Relaxed surfaces of AlGeMn6 (P4/mmm)

Miller indices refer to the conventional cell with roughly a = 3.8 Å, c = 7.2 Å. A slab's termination, or an adsorbate's site, needn't be the most stable one. Unless it was free, the lattice is the bulk crystal's, which may come from another functional.

A (112) slab (5 Al, 5 Ge and 30 Mn atoms, net moment 28.2 μB), relaxed in r2SCAN:
40
Lattice="5.3697 0 0 0 9.033 0 0 0 22.9274" pbc="T T F"
Ge 0 1.335 6.987
Mn 1.339 3.569 6.993
Mn 4.031 3.569 6.993
Al 0 5.848 7.038
Mn 1.346 8.104 7.021
Mn 4.024 8.104 7.021
Mn 2.685 1.354 7.142
Mn 2.685 5.856 7.113
Mn 1.335 1.948 9.317
Mn 4.035 1.948 9.317
Mn 0 4.238 9.256
Al 2.685 4.212 9.278
Mn 1.342 6.471 9.312
Mn 4.027 6.471 9.312
Mn 0 8.748 9.267
Ge 2.685 8.731 9.31
Mn 1.339 4.917 11.445
Mn 4.031 4.917 11.445
Mn 1.339 0.38 11.482
Mn 4.031 0.38 11.482
Al 0 2.649 11.464
Mn 2.685 2.649 11.464
Ge 0 7.165 11.464
Mn 2.685 7.165 11.464
Al 2.685 1.086 13.649
Mn 1.335 3.35 13.61
Mn 4.035 3.35 13.61
Ge 2.685 5.599 13.618
Mn 1.342 7.859 13.615
Mn 4.027 7.859 13.615
Mn 0 1.059 13.671
Mn 0 5.583 13.661
Mn 2.685 3.944 15.785
Mn 2.685 8.475 15.815
Mn 1.339 1.729 15.935
Mn 4.031 1.729 15.935
Ge 0 3.963 15.94
Mn 1.346 6.226 15.906
Mn 4.024 6.226 15.906
Al 0 8.483 15.889

A (001) slab (2 Al, 2 Ge and 12 Mn atoms, net moment 8.6 μB), relaxed in r2SCAN with the first 8 atoms held:
16
Lattice="3.797 0 0 0 3.797 0 0 0 27.0012" pbc="T T F"
Al 0 0 10.772
Mn 1.898 1.898 10.772
Mn 1.898 0 12.597
Mn 0 1.898 12.597
Mn 0 0 14.404
Ge 1.898 1.898 14.404
Mn 1.898 0 16.21
Mn 0 1.898 16.21
Mn 0 0 7.098
Ge 1.898 1.898 7.279
Mn 1.898 0 8.959
Mn 0 1.898 8.959
Al 0 0 17.972
Mn 1.898 1.898 18.071
Mn 1.898 0 19.923
Mn 0 1.898 19.923

A (113) slab (12 Al, 12 Ge and 72 Mn atoms, net moment 67.6 μB), relaxed in r2SCAN:
96
Lattice="5.3697 0 0 0 21.6921 0 0 0 25.0684" pbc="T T F"
Ge 0 0.495 7.045
Mn 2.685 0.339 7.111
Mn 1.343 2.65 7.456
Mn 4.027 2.65 7.456
Mn 1.334 13.478 7.491
Mn 4.036 13.478 7.491
Al 2.685 15.723 7.895
Al 0 4.882 7.956
Mn 2.685 4.889 8.02
Mn 0 15.714 7.969
Mn 1.339 17.938 8.32
Mn 4.031 17.938 8.32
Mn 1.345 7.113 8.362
Mn 4.025 7.113 8.362
Mn 0 20.196 8.741
Ge 0 9.335 8.8
Mn 2.685 9.33 8.89
Ge 2.685 20.111 8.908
Mn 1.337 0.644 9.395
Mn 4.033 0.644 9.395
Mn 1.336 11.46 9.354
Mn 4.034 11.46 9.354
Mn 0 2.9 9.83
Al 2.685 2.872 9.834
Mn 2.685 13.697 9.777
Al 0 13.711 9.86
Mn 1.345 5.073 10.314
Mn 4.025 5.073 10.314
Mn 1.345 15.891 10.265
Mn 4.025 15.891 10.265
Mn 0 7.303 10.692
Ge 2.685 7.285 10.727
Ge 0 18.127 10.686
Mn 2.685 18.119 10.687
Mn 1.34 9.468 11.198
Mn 4.029 9.468 11.198
Mn 1.334 20.317 11.173
Mn 4.036 20.317 11.173
Mn 2.685 0.872 11.626
Mn 0 11.702 11.636
Al 2.685 11.713 11.634
Al 0 0.871 11.66
Mn 1.343 3.093 12.108
Mn 4.027 3.093 12.108
Mn 1.352 13.937 12.093
Mn 4.018 13.937 12.093
Mn 0 16.147 12.503
Ge 2.685 16.144 12.509
Ge 0 5.308 12.559
Mn 2.685 5.305 12.565
Mn 1.333 7.516 12.976
Mn 4.037 7.516 12.976
Mn 1.342 18.36 12.96
Mn 4.027 18.36 12.96
Al 0 9.739 13.434
Mn 2.685 9.75 13.432
Mn 0 20.58 13.443
Al 2.685 20.581 13.408
Mn 1.351 1.135 13.895
Mn 4.019 1.135 13.895
Mn 1.345 11.984 13.87
Mn 4.025 11.984 13.87
Ge 0 14.167 14.342
Mn 0 3.333 14.381
Ge 2.685 3.325 14.382
Mn 2.685 14.149 14.376
Mn 1.34 5.561 14.803
Mn 4.03 5.561 14.803
Mn 1.34 16.379 14.755
Mn 4.03 16.379 14.755
Al 2.685 7.741 15.209
Al 0 18.58 15.235
Mn 2.685 18.552 15.238
Mn 0 7.755 15.292
Mn 1.349 9.992 15.714
Mn 4.021 9.992 15.714
Mn 1.348 20.808 15.673
Mn 4.022 20.808 15.673
Ge 0 1.341 16.161
Mn 0 12.122 16.178
Mn 2.685 1.256 16.327
Ge 2.685 12.117 16.268
Mn 1.346 3.514 16.748
Mn 4.024 3.514 16.748
Mn 1.34 14.339 16.706
Mn 4.03 14.339 16.706
Mn 0 16.563 17.049
Mn 2.685 5.738 17.099
Al 2.685 16.57 17.112
Al 0 5.729 17.173
Mn 1.351 7.974 17.577
Mn 4.019 7.974 17.577
Mn 1.342 18.802 17.613
Mn 4.028 18.802 17.613
Ge 2.685 20.957 18.023
Mn 0 21.113 17.958

A (100) slab (3 Al, 3 Ge and 18 Mn atoms, net moment 13.6 μB), relaxed in r2SCAN with the first 8 atoms held:
24
Lattice="3.797 0 0 0 7.2637 0 0 0 23.7724" pbc="T T F"
Al 0 0 10.937
Mn 1.898 1.826 10.937
Mn 0 3.632 10.937
Mn 1.898 5.438 10.937
Mn 1.898 0 12.835
Mn 0 1.826 12.835
Ge 1.898 3.632 12.835
Mn 0 5.438 12.835
Al 0 0 7.033
Mn 1.898 1.846 7.045
Mn 1.898 5.418 7.045
Mn 0 3.632 7.126
Mn 1.898 0 8.981
Mn 0 1.822 9.043
Mn 0 5.442 9.043
Ge 1.898 3.632 9.054
Al 0 0 14.737
Mn 1.898 1.825 14.734
Mn 1.898 5.439 14.734
Mn 0 3.632 14.754
Mn 1.898 0 16.659
Mn 0 1.885 16.715
Ge 1.898 3.632 16.705
Mn 0 5.379 16.715
